Relaxed surfaces of AuPt5Ni25BGe30AsRh (Pm)

Miller indices refer to the conventional cell with roughly a = 10.8 Å, b = 7.0 Å, c = 11.9 Å, beta = 89.8°. A slab's termination, or an adsorbate's site, needn't be the most stable one. Unless it was free, the lattice is the bulk crystal's, which may come from another functional.

A (001) slab (1 As, 1 Au, 1 B, 30 Ge, 25 Ni, 5 Pt and 1 Rh atoms), relaxed in r2SCAN with the first 29 atoms held:
64
Lattice="6.9722 0 0 0 10.7662 0 0 0 25.2832" pbc="T T F"
Ge 0 1.725 10.32
Ni 1.74 5.34 10.761
Ni 5.232 5.34 10.761
Ni 1.76 10.731 10.8
Ni 5.212 10.731 10.8
Ni 1.742 8.03 11.424
Ni 5.23 8.03 11.424
Ni 1.789 2.685 11.461
Ni 5.183 2.685 11.461
Ge 0 4.304 12.047
Ge 3.486 4.311 12.048
Ge 0 9.682 12.062
Ge 3.486 9.67 12.062
Ge 1.741 6.336 13.03
Ge 5.231 6.336 13.03
Ge 1.726 1.001 13.061
Ge 5.247 1.001 13.061
Ni 0 2.643 13.694
Ni 3.486 2.66 13.696
Ni 3.486 7.944 13.662
Ni 0 7.961 13.657
Ni 0 5.272 14.306
Ni 3.486 5.289 14.302
Ni 0 10.706 14.345
Rh 3.486 10.713 14.411
Ge 1.723 9.018 14.898
Ge 5.249 9.018 14.898
Ge 1.755 3.714 14.977
Ge 5.217 3.714 14.977
Ge 1.859 1.2 7.125
Ge 5.113 1.2 7.125
Ge 1.774 6.188 7.302
Ge 5.198 6.188 7.302
Ni 0 2.562 8.018
Ni 3.486 7.737 7.995
Pt 0 7.895 7.994
Ni 3.486 2.605 8.096
Au 0 10.721 8.388
Ni 3.486 0.058 8.497
Ni 0 5.281 8.573
Ni 3.486 5.255 8.619
Ge 1.718 3.697 9.086
Ge 5.255 3.697 9.086
Ge 1.917 9.073 9.103
Ge 5.055 9.073 9.103
Ge 3.486 1.576 10.218
Ge 3.486 6.936 10.214
Ge 0 6.911 10.272
Ge 0 1.823 16
Ge 0 6.916 15.957
Ge 3.486 1.518 16.198
Ge 3.486 6.414 16.383
Ni 1.42 5.218 16.755
Ni 5.552 5.218 16.755
Pt 1.419 10.741 16.85
Pt 5.553 10.741 16.85
Ni 1.836 2.755 17.186
Ni 5.136 2.755 17.186
Pt 1.837 8.081 17.217
Pt 5.135 8.081 17.217
B 0 9.207 17.351
Ge 3.486 4.309 17.916
Ge 3.486 9.935 17.963
As 0 3.905 18.095

A (001) slab (1 As, 1 Au, 1 B, 30 Ge, 25 Ni, 5 Pt and 1 Rh atoms), relaxed in r2SCAN with the first 24 atoms held:
64
Lattice="6.9722 0 0 0 10.7662 0 0 0 25.2629" pbc="T T F"
Pt 0 8.109 10.827
Ni 0 2.649 10.947
Ni 3.486 7.939 10.946
Ni 3.486 2.642 10.972
Ni 3.486 5.242 11.628
Ni 0 5.27 11.611
Ni 3.486 10.724 11.624
Au 0 0.007 11.681
Ge 1.742 3.642 12.279
Ge 5.23 3.642 12.279
Ge 1.857 9.002 12.313
Ge 5.115 9.002 12.313
Ge 3.486 1.598 13.286
Ge 0 6.949 13.278
Ge 3.486 6.933 13.258
Ge 0 1.725 13.436
Ni 1.74 5.34 13.877
Ni 5.232 5.34 13.877
Ni 1.76 10.731 13.916
Ni 5.212 10.731 13.916
Ni 1.742 8.03 14.54
Ni 5.23 8.03 14.54
Ni 1.789 2.685 14.577
Ni 5.183 2.685 14.577
Ge 0 1.689 7.05
Ge 0 7.013 7.2
Ge 3.486 1.034 7.321
Ge 3.486 6.336 7.286
Pt 1.371 10.662 8.203
Pt 5.601 10.662 8.203
Ni 1.452 5.301 8.254
Ni 5.52 5.301 8.254
Ni 2.097 2.572 8.507
Ni 4.875 2.572 8.507
Pt 1.916 7.915 8.564
Pt 5.056 7.915 8.564
B 0 9.04 8.699
As 0 3.647 8.856
Ge 3.486 4.335 9.22
Ge 3.486 9.745 9.313
Ge 1.819 1.122 10.313
Ge 5.153 1.122 10.313
Ge 1.759 6.258 10.387
Ge 5.213 6.258 10.387
Ge 0 4.291 15.098
Ge 3.486 4.308 15.121
Ge 0 9.653 15.096
Ge 3.486 9.66 15.181
Ge 1.728 1.041 16.268
Ge 5.244 1.041 16.268
Ge 1.743 6.375 16.25
Ge 5.229 6.375 16.25
Ni 0 2.645 16.723
Ni 3.486 2.65 16.746
Ni 0 7.973 16.693
Ni 3.486 7.941 16.762
Ni 0 5.189 17.27
Ni 3.486 5.205 17.288
Ni 0 10.554 17.271
Rh 3.486 10.593 17.477
Ge 1.745 3.681 17.924
Ge 5.227 3.681 17.924
Ge 1.703 8.987 17.897
Ge 5.27 8.987 17.897
